Relaxed crystal structures

Ti7Sn3O20 (Cmmm), relaxed in r2SCAN:
{"group": "Cmmm", "cell": {"a": 6.573, "b": 6.572, "c": 15.153}, "sites": [["Ti", "2a", 0, 0, 0], ["Ti", "4k", 0, 0, 0.4005], ["Ti", "4l", 0, 0.5, 0.0971], ["Ti", "4l", 0, 0.5, 0.2982], ["Sn", "2c", 0.5, 0, 0.5], ["Sn", "4k", 0, 0, 0.2], ["O", "4g", 0.3055, 0, 0], ["O", "4j", 0, 0.1879, 0.5], ["O", "8n", 0, 0.1994, 0.0951], ["O", "8n", 0, 0.2005, 0.3036], ["O", "8o", 0.2998, 0, 0.3956], ["O", "8o", 0.312, 0, 0.1984]]}
